Relaxed surfaces of BeBH5 (I-4)

Miller indices refer to the conventional cell with roughly a = 8.6 Å, c = 6.5 Å. A slab's termination, or an adsorbate's site, needn't be the most stable one. Unless it was free, the lattice is the bulk crystal's, which may come from another functional.

A (100) slab (12 B, 12 Be and 60 H atoms), relaxed in r2SCAN:
84
Lattice="6.6198 0 0 0 9.0304 0 0 0 28.8253" pbc="T T F"
H 4.014 6.813 7.288
H 2.886 0.395 7.54
H 5.948 6.755 7.782
H 1.433 1.705 7.967
B 4.75 6.654 8.211
H 6.39 0.03 8.262
B 2.452 1.085 8.41
Be 6.082 7.798 8.827
Be 0.67 0.892 8.949
H 3.177 1.88 8.93
H 4.657 5.654 8.861
H 4.614 7.659 8.988
H 1.991 0.325 9.328
H 0.053 1.745 9.876
H 0.286 7.354 9.873
H 4.962 1.834 11.028
H 2.707 6.322 11.228
Be 6.506 1.433 11.29
H 5.246 6.981 11.272
Be 0.078 7.582 11.295
H 2.451 2.892 11.38
H 6.438 9.015 11.363
H 0.809 5.994 11.637
H 0.542 3.261 11.663
H 1.614 7.877 11.733
H 1.343 1.375 11.917
B 1.779 6.67 11.908
B 1.473 2.595 12.034
B 4.797 1.964 12.238
H 4.661 3.182 12.364
B 5.106 6.938 12.494
H 3.86 1.281 12.551
H 4.982 5.738 12.716
H 4.118 7.595 12.739
H 3.148 4.583 12.846
H 5.757 1.659 12.914
Be 3.196 3.158 12.958
Be 3.392 5.981 13.076
H 1.921 6.587 13.126
H 1.602 2.761 13.24
H 6.025 7.347 13.155
H 3.458 2.858 14.338
H 3.458 6.173 14.488
H 1.602 6.27 15.585
H 6.025 1.683 15.67
H 1.921 2.444 15.7
Be 3.392 3.049 15.749
Be 3.196 5.872 15.867
H 5.757 7.371 15.912
H 3.148 4.447 15.98
H 4.118 1.436 16.086
H 4.982 3.293 16.109
B 5.106 2.093 16.331
H 3.86 7.749 16.274
H 4.661 5.849 16.461
B 4.797 7.066 16.587
B 1.473 6.435 16.791
B 1.779 2.36 16.917
H 1.343 7.656 16.908
H 1.614 1.154 17.093
H 0.809 3.037 17.189
H 0.542 5.769 17.162
H 2.451 6.139 17.445
H 6.438 0.015 17.462
Be 0.078 1.449 17.531
Be 6.506 7.598 17.535
H 5.246 2.05 17.554
H 2.707 2.708 17.598
H 4.962 7.197 17.797
H 0.053 7.285 18.95
H 0.286 1.676 18.952
H 1.991 8.705 19.497
H 4.614 1.371 19.837
H 3.177 7.15 19.895
Be 0.67 8.139 19.876
Be 6.082 1.232 19.998
H 4.657 3.377 19.964
B 2.452 7.945 20.415
B 4.75 2.376 20.615
H 6.39 9 20.563
H 1.433 7.325 20.858
H 5.948 2.275 21.043
H 2.886 8.635 21.285
H 4.014 2.217 21.537
